Relaxed surfaces of ZrAgIn (Pnma)

Miller indices refer to the conventional cell with roughly a = 6.3 Å, b = 3.2 Å, c = 12.2 Å. A slab's termination, or an adsorbate's site, needn't be the most stable one. Unless it was free, the lattice is the bulk crystal's, which may come from another functional.

A (001) slab with H added as an adsorbate (Ag8HIn8Zr8), relaxed in r2SCAN with the first 16 atoms held:
25
Lattice="-6.4498 0 0 -3.2249 -6.0864 0 0 0 25.5955" pbc="T T F"
In -4.031 -0.846 6.295
In -0.806 -0.846 6.295
Ag -7.256 -3.847 6.397
Ag -4.031 -3.847 6.397
Zr -8.868 -5.403 8.374
Zr -5.644 -5.403 8.374
Zr -5.644 -2.324 8.448
Zr -2.419 -2.324 8.448
Ag -4.031 -0.788 10.547
Ag -0.806 -0.788 10.547
In -7.256 -3.925 10.552
In -4.031 -3.925 10.552
Ag -8.868 -5.299 12.548
Ag -5.644 -5.299 12.548
In -5.644 -2.162 12.544
In -2.419 -2.162 12.544
Zr -4.031 -3.756 14.64
Zr -7.256 -3.741 14.684
Zr -4.031 -0.683 14.696
Zr -0.806 -0.707 14.731
H -7.256 -2.24 16.068
In -8.873 -5.253 16.798
In -5.64 -5.253 16.798
Ag -5.428 -2.236 16.763
Ag -2.633 -2.236 16.762

A (001) slab with H added as an adsorbate (Ag8HIn8Zr8), relaxed in r2SCAN with the first 16 atoms held:
25
Lattice="-6.4498 0 0 -3.2249 -6.0864 0 0 0 25.5955" pbc="T T F"
In -4.031 -0.846 6.295
In -0.806 -0.846 6.295
Ag -7.256 -3.847 6.397
Ag -4.031 -3.847 6.397
Zr -8.868 -5.403 8.374
Zr -5.644 -5.403 8.374
Zr -5.644 -2.324 8.448
Zr -2.419 -2.324 8.448
Ag -4.031 -0.788 10.547
Ag -0.806 -0.788 10.547
In -7.256 -3.925 10.552
In -4.031 -3.925 10.552
Ag -8.868 -5.299 12.548
Ag -5.644 -5.299 12.548
In -5.644 -2.162 12.544
In -2.419 -2.162 12.544
Zr -7.269 -3.766 14.642
Zr -4.018 -3.766 14.642
Zr -4.043 -0.681 14.705
Zr -0.794 -0.681 14.705
Ag -5.644 -2.264 16.679
Ag -2.419 -2.208 16.673
In -5.644 -5.238 16.75
In -8.868 -5.276 16.987
H -8.868 -5.169 18.716

A (001) slab with OH added as an adsorbate (Ag8HIn8OZr8), relaxed in r2SCAN with the first 16 atoms held:
26
Lattice="-6.4498 0 0 -3.2249 -6.0864 0 0 0 25.5955" pbc="T T F"
In -4.031 -0.846 6.295
In -0.806 -0.846 6.295
Ag -7.256 -3.847 6.397
Ag -4.031 -3.847 6.397
Zr -8.868 -5.403 8.374
Zr -5.644 -5.403 8.374
Zr -5.644 -2.324 8.448
Zr -2.419 -2.324 8.448
Ag -4.031 -0.788 10.547
Ag -0.806 -0.788 10.547
In -7.256 -3.925 10.552
In -4.031 -3.925 10.552
Ag -8.868 -5.299 12.548
Ag -5.644 -5.299 12.548
In -5.644 -2.162 12.544
In -2.419 -2.162 12.544
Zr -4.031 -3.782 14.582
Zr -0.806 -0.668 14.648
Zr -7.256 -3.737 14.717
Zr -4.031 -0.709 14.764
Ag -5.639 -2.237 16.672
Ag -2.423 -2.237 16.672
In -8.867 -5.247 16.867
In -5.645 -5.247 16.867
O -4.031 -5.187 18.406
H -4.031 -5.939 19.011

A (001) slab with OH added as an adsorbate (Ag8HIn8OZr8), relaxed in r2SCAN with the first 16 atoms held:
26
Lattice="-6.4498 0 0 -3.2249 -6.0864 0 0 0 25.5955" pbc="T T F"
In -4.031 -0.846 6.295
In -0.806 -0.846 6.295
Ag -7.256 -3.847 6.397
Ag -4.031 -3.847 6.397
Zr -8.868 -5.403 8.374
Zr -5.644 -5.403 8.374
Zr -5.644 -2.324 8.448
Zr -2.419 -2.324 8.448
Ag -4.031 -0.788 10.547
Ag -0.806 -0.788 10.547
In -7.256 -3.925 10.552
In -4.031 -3.925 10.552
Ag -8.868 -5.299 12.548
Ag -5.644 -5.299 12.548
In -5.644 -2.162 12.544
In -2.419 -2.162 12.544
Zr -7.251 -3.781 14.6
Zr -4.037 -3.771 14.615
Zr -0.8 -0.691 14.749
Zr -4.035 -0.691 14.751
Ag -2.414 -2.29 16.699
In -8.864 -5.204 16.755
Ag -5.653 -2.235 16.766
In -5.643 -5.364 16.9
O -5.767 -3.924 18.439
H -4.987 -3.917 19.004

A (001) slab with OH added as an adsorbate (Ag8HIn8OZr8), relaxed in r2SCAN with the first 16 atoms held:
26
Lattice="-6.4498 0 0 -3.2249 -6.0864 0 0 0 25.5955" pbc="T T F"
In -4.031 -0.846 6.295
In -0.806 -0.846 6.295
Ag -7.256 -3.847 6.397
Ag -4.031 -3.847 6.397
Zr -8.868 -5.403 8.374
Zr -5.644 -5.403 8.374
Zr -5.644 -2.324 8.448
Zr -2.419 -2.324 8.448
Ag -4.031 -0.788 10.547
Ag -0.806 -0.788 10.547
In -7.256 -3.925 10.552
In -4.031 -3.925 10.552
Ag -8.868 -5.299 12.548
Ag -5.644 -5.299 12.548
In -5.644 -2.162 12.544
In -2.419 -2.162 12.544
Zr -4.02 -3.769 14.647
Zr -7.271 -3.755 14.668
Zr -4.044 -0.692 14.705
Zr -0.794 -0.668 14.69
Ag -5.641 -2.272 16.686
Ag -2.414 -2.185 16.68
In -5.643 -5.258 16.759
In -8.823 -5.233 16.93
O -2.896 -5.41 18.885
H -8.613 -5.307 19.5
